Relaxed surfaces of CMo2Tc2 (R-3m)

Miller indices refer to the conventional cell with roughly a = 2.9 Å, c = 27.7 Å. A slab's termination, or an adsorbate's site, needn't be the most stable one. Unless it was free, the lattice is the bulk crystal's, which may come from another functional.

A (01-18) slab (12 C, 24 Mo and 24 Tc atoms), relaxed in r2SCAN:
60
Lattice="2.9337 0 0 0 22.4264 0 0 0 26.8429" pbc="T T F"
C 1.467 14.931 6.961
Mo 0 13.498 7.198
Mo 0 16.306 7.486
Tc 1.467 18.287 8.495
Tc 1.467 6.93 8.553
C 0 2.061 8.917
Tc 0 20.413 8.987
Tc 0 8.964 9.072
C 0 13.108 9.129
Mo 1.467 0.568 9.174
Mo 1.467 11.563 9.197
Mo 1.467 3.466 9.338
Mo 1.467 14.688 9.261
Tc 0 16.818 10.225
Tc 0 5.617 10.277
Tc 1.467 7.728 10.947
Tc 1.467 18.941 10.941
C 1.467 0.455 11.189
Mo 0 1.962 11.193
Mo 0 21.38 11.229
Mo 0 10.13 11.323
C 1.467 11.623 11.257
Mo 0 13.109 11.275
Tc 1.467 4.075 12.115
Tc 1.467 15.337 12.08
Tc 0 6.249 12.862
Tc 0 17.497 12.853
Mo 1.467 0.443 13.334
Mo 1.467 11.595 13.415
Mo 1.467 19.91 13.428
C 0 21.396 13.385
Mo 1.467 8.635 13.509
C 0 10.109 13.458
Tc 0 2.829 13.981
Tc 0 14.008 13.99
Tc 1.467 5.003 14.728
Tc 1.467 16.168 14.763
Mo 0 21.375 15.52
Mo 0 7.116 15.65
Mo 0 10.125 15.614
Mo 0 18.396 15.568
C 1.467 19.882 15.586
C 1.467 8.623 15.654
Tc 1.467 1.35 15.896
Tc 1.467 12.564 15.901
Tc 0 3.461 16.566
Tc 0 14.687 16.618
Mo 1.467 5.612 17.505
Mo 1.467 16.817 17.582
Mo 1.467 19.942 17.646
Mo 1.467 8.51 17.668
C 0 18.396 17.714
Tc 0 0.115 17.771
C 0 7.017 17.926
Tc 0 11.091 17.856
Tc 1.467 2.149 18.29
Tc 1.467 13.218 18.347
Mo 0 15.199 19.357
Mo 0 18.007 19.645
C 1.467 16.573 19.882

A (0 1 -1 11) slab (6 C, 12 Mo and 12 Tc atoms), relaxed in r2SCAN:
30
Lattice="2.9337 0 0 1.4668 12.908 0 0 0 24.2778" pbc="T T F"
Mo 2.934 8.222 7.301
C 1.467 9.667 7.366
Tc 1.467 1.503 7.779
Mo 2.934 10.923 8.1
Tc 2.934 3.377 8.621
Mo 1.467 5.856 9.048
C 2.934 7.381 9.068
Tc 0 0 9.273
Mo 1.467 8.916 9.538
Tc 1.467 1.859 10.368
Tc 2.934 10.941 10.676
Mo 2.934 4.144 11
C 1.467 5.641 11.095
Mo 2.934 7.112 11.257
Tc 2.934 0.064 11.942
Tc 1.467 9.395 12.336
Mo 1.467 2.347 13.021
C 2.934 3.819 13.183
Mo 1.467 5.316 13.278
Tc 2.934 11.427 13.601
Tc 2.934 7.6 13.909
Mo 2.934 0.543 14.74
Tc 1.467 9.459 15.005
C 1.467 2.079 15.209
Mo 2.934 3.604 15.23
Tc 1.467 6.083 15.656
Mo 2.934 11.445 16.178
Tc 2.934 7.956 16.499
C 1.467 12.7 16.912
Mo 1.467 1.237 16.977
